Relaxed point defects in Co3NiSi8 (Pm-3m)

Each is one defect in a periodic cell, named by the atoms that it adds and removes. Nearby atoms may have rearranged, and its site needn't be the most stable one. Unless it was free, the lattice is the bulk crystal's, which may come from another functional.

Ge in place of one Co atom (Co23GeNi8Si64), relaxed in r2SCAN:
96
Lattice="10.6473 0 0 0 10.6473 0 0 0 10.6473" pbc="T T T"
Ni 0.003 0.001 0.001
Ni 5.326 0.001 0
Co 2.66 2.663 0.004
Co 7.992 2.663 0.004
Ni 0.002 5.326 0
Ni 5.326 5.326 0
Co 2.669 7.987 -0.001
Co 7.984 7.987 -0.001
Si 1.457 1.231 1.23
Si 9.195 1.23 1.23
Si 1.457 4.096 1.23
Si 9.195 4.097 1.23
Si 4.012 1.341 1.34
Si 6.641 1.341 1.34
Si 4.012 3.985 1.34
Si 6.641 3.985 1.34
Si 1.349 6.693 1.338
Si 3.99 6.672 1.341
Si 6.662 6.673 1.341
Si 9.303 6.693 1.338
Si 1.349 9.281 1.338
Si 3.99 9.302 1.34
Si 6.662 9.302 1.341
Si 9.303 9.281 1.338
Co 2.66 0.005 2.663
Co 7.992 0.005 2.663
Ge 0.002 2.664 2.663
Co 5.326 2.663 2.663
Co 2.66 5.322 2.663
Co 7.992 5.322 2.663
Co 0.003 7.987 2.662
Co 5.326 7.987 2.663
Si 4.012 1.341 3.985
Si 6.641 1.341 3.985
Si 4.012 3.985 3.985
Si 6.641 3.985 3.985
Si 1.349 6.693 3.987
Si 3.99 6.672 3.985
Si 6.662 6.673 3.985
Si 9.303 6.693 3.987
Si 1.349 9.281 3.987
Si 3.99 9.302 3.985
Si 6.663 9.302 3.985
Si 9.304 9.281 3.987
Si 1.457 1.23 4.096
Si 9.196 1.23 4.096
Si 1.457 4.096 4.096
Si 9.195 4.097 4.096
Ni 0.003 0.001 5.325
Ni 5.326 0.001 5.325
Co 2.66 2.663 5.321
Co 7.992 2.663 5.321
Ni 0.002 5.326 5.325
Ni 5.326 5.326 5.325
Co 2.668 7.987 5.326
Co 7.984 7.987 5.326
Si 1.349 1.338 6.693
Si 3.991 1.341 6.672
Si 6.662 1.341 6.672
Si 9.303 1.338 6.693
Si 1.349 3.988 6.693
Si 3.99 3.986 6.672
Si 6.662 3.986 6.672
Si 9.304 3.988 6.693
Si 1.351 6.671 6.671
Si 3.989 6.669 6.669
Si 6.663 6.669 6.669
Si 9.301 6.672 6.671
Si 1.352 9.303 6.671
Si 3.99 9.304 6.669
Si 6.662 9.304 6.669
Si 9.301 9.303 6.671
Co 2.669 0 7.986
Co 7.983 0 7.986
Co 0.003 2.663 7.986
Co 5.326 2.664 7.987
Co 2.668 5.327 7.986
Co 7.985 5.327 7.986
Co 0.003 7.988 7.987
Co 5.326 7.986 7.986
Si 1.349 1.338 9.28
Si 3.99 1.341 9.301
Si 6.662 1.341 9.301
Si 9.303 1.338 9.28
Si 1.349 3.988 9.28
Si 3.99 3.986 9.301
Si 6.663 3.986 9.301
Si 9.304 3.988 9.28
Si 1.352 6.671 9.302
Si 3.99 6.669 9.304
Si 6.663 6.669 9.304
Si 9.301 6.672 9.302
Si 1.352 9.303 9.302
Si 3.99 9.304 9.304
Si 6.662 9.304 9.304
Si 9.301 9.303 9.302

Ge in place of one Ni atom (Co24GeNi7Si64), relaxed in r2SCAN:
96
Lattice="10.6473 0 0 0 10.6473 0 0 0 10.6473" pbc="T T T"
Ge 0.002 0.001 0.001
Ni 5.326 0.002 0.001
Co 2.665 2.664 0.001
Co 7.987 2.665 0.001
Ni 0.003 5.325 0.001
Ni 5.326 5.325 0.001
Co 2.666 7.986 0.001
Co 7.987 7.986 0.001
Si 4.007 1.346 1.345
Si 6.646 1.346 1.345
Si 1.347 4.006 1.346
Si 3.991 3.989 1.346
Si 6.662 3.99 1.346
Si 9.305 4.006 1.346
Si 1.347 6.645 1.345
Si 9.305 6.645 1.345
Si 3.991 6.661 1.346
Si 6.662 6.661 1.346
Si 4.007 9.304 1.346
Si 6.646 9.304 1.346
Si 1.441 1.44 1.439
Si 9.212 1.44 1.439
Si 1.441 9.21 1.439
Si 9.212 9.21 1.439
Co 2.665 0.001 2.664
Co 7.987 0.001 2.664
Co 0.003 2.665 2.664
Co 5.326 2.666 2.665
Co 2.667 5.325 2.665
Co 7.985 5.325 2.665
Co 0.003 7.986 2.664
Co 5.326 7.984 2.666
Si 1.347 1.346 4.005
Si 3.991 1.347 3.989
Si 6.662 1.347 3.989
Si 9.305 1.346 4.005
Si 1.348 3.99 3.989
Si 3.986 3.985 3.985
Si 6.666 3.985 3.985
Si 9.305 3.99 3.989
Si 1.348 6.661 3.989
Si 3.986 6.665 3.985
Si 6.666 6.665 3.985
Si 9.305 6.661 3.989
Si 1.347 9.304 4.005
Si 3.991 9.304 3.989
Si 6.662 9.304 3.989
Si 9.306 9.304 4.005
Ni 0.003 0.001 5.325
Ni 5.326 0.002 5.325
Co 2.667 2.666 5.325
Co 7.985 2.666 5.325
Ni 0.003 5.325 5.325
Ni 5.326 5.325 5.325
Co 2.667 7.984 5.325
Co 7.986 7.984 5.325
Si 1.347 1.346 6.644
Si 9.305 1.346 6.644
Si 1.347 9.304 6.644
Si 9.305 9.304 6.644
Si 3.991 1.347 6.66
Si 6.662 1.347 6.66
Si 1.348 3.99 6.66
Si 3.986 3.985 6.665
Si 6.666 3.985 6.665
Si 9.305 3.989 6.66
Si 1.348 6.661 6.66
Si 3.986 6.665 6.665
Si 6.666 6.665 6.664
Si 9.305 6.661 6.66
Si 3.991 9.304 6.66
Si 6.662 9.304 6.66
Co 2.666 0.001 7.985
Co 7.987 0.001 7.985
Co 0.003 2.664 7.985
Co 5.326 2.666 7.984
Co 2.667 5.325 7.984
Co 7.986 5.325 7.984
Co 0.003 7.986 7.986
Co 5.326 7.984 7.984
Si 1.441 1.44 9.21
Si 9.212 1.44 9.21
Si 1.441 9.211 9.21
Si 9.211 9.21 9.21
Si 4.007 1.346 9.304
Si 6.646 1.346 9.304
Si 1.347 4.006 9.304
Si 3.991 3.989 9.303
Si 6.662 3.99 9.303
Si 9.306 4.006 9.304
Si 1.347 6.645 9.304
Si 9.305 6.645 9.304
Si 3.991 6.661 9.303
Si 6.662 6.661 9.303
Si 4.007 9.304 9.304
Si 6.646 9.304 9.304

Ge in place of one Si atom (Co24GeNi8Si63), relaxed in r2SCAN:
96
Lattice="10.6473 0 0 0 10.6473 0 0 0 10.6473" pbc="T T T"
Ni 5.326 5.326 -0.001
Co 7.983 7.983 -0.001
Ge 1.334 1.334 1.334
Si 4.009 1.342 1.342
Si 6.664 1.342 1.342
Si 9.279 1.343 1.343
Si 1.342 4.009 1.342
Si 3.986 3.986 1.344
Si 6.665 3.985 1.342
Si 9.301 3.986 1.341
Si 1.342 6.664 1.342
Si 3.985 6.665 1.342
Si 6.665 6.665 1.342
Si 9.303 6.666 1.342
Si 1.343 9.279 1.343
Si 3.986 9.301 1.341
Si 6.666 9.303 1.342
Si 9.3 9.3 1.344
Co 5.327 2.666 2.666
Co 10.628 2.683 2.683
Co 2.666 5.327 2.666
Co 7.983 5.326 2.663
Co 5.326 7.983 2.663
Co 10.645 7.983 2.665
Co 2.683 10.628 2.683
Co 7.983 10.645 2.665
Si 1.342 1.342 4.009
Si 3.986 1.344 3.986
Si 6.665 1.342 3.985
Si 9.301 1.341 3.986
Si 1.344 3.986 3.986
Si 3.984 3.984 3.984
Si 6.666 3.984 3.984
Si 9.298 3.989 3.989
Si 1.342 6.665 3.985
Si 3.984 6.666 3.984
Si 6.666 6.666 3.984
Si 9.303 6.665 3.984
Si 1.341 9.301 3.986
Si 3.989 9.298 3.989
Si 6.665 9.303 3.984
Si 9.304 9.304 3.984
Ni 5.326 -0.001 5.326
Co 2.666 2.666 5.327
Co 7.983 2.663 5.326
Ni -0.001 5.326 5.326
Ni 5.325 5.325 5.325
Co 2.663 7.983 5.326
Co 7.984 7.984 5.325
Ni 10.644 10.644 5.327
Si 1.342 1.342 6.664
Si 3.985 1.342 6.665
Si 6.665 1.342 6.665
Si 9.303 1.342 6.666
Si 1.342 3.985 6.665
Si 3.984 3.984 6.666
Si 6.666 3.984 6.666
Si 9.303 3.984 6.665
Si 1.342 6.665 6.665
Si 3.984 6.666 6.666
Si 6.666 6.666 6.666
Si 9.303 6.665 6.665
Si 1.342 9.303 6.666
Si 3.984 9.303 6.665
Si 6.665 9.303 6.665
Si 9.303 9.303 6.665
Co 7.983 -0.001 7.983
Co 5.326 2.663 7.983
Co 10.645 2.665 7.983
Co 2.663 5.326 7.983
Co 7.984 5.325 7.984
Co -0.001 7.983 7.983
Co 5.325 7.984 7.984
Co 2.665 10.645 7.983
Si 1.343 1.343 9.279
Si 3.986 1.341 9.301
Si 6.666 1.342 9.303
Si 9.3 1.344 9.3
Si 1.341 3.986 9.301
Si 3.989 3.989 9.298
Si 6.665 3.984 9.303
Si 9.304 3.984 9.304
Si 1.342 6.666 9.303
Si 3.984 6.665 9.303
Si 6.665 6.665 9.303
Si 9.303 6.665 9.303
Si 1.344 9.3 9.3
Si 3.984 9.304 9.304
Si 6.665 9.303 9.303
Si 9.296 9.296 9.296
Co 2.683 2.683 10.628
Co 7.983 2.665 10.645
Ni 10.644 5.327 10.644
Co 2.665 7.983 10.645
Ni 5.327 10.644 10.644
Ni 10.623 10.623 10.623
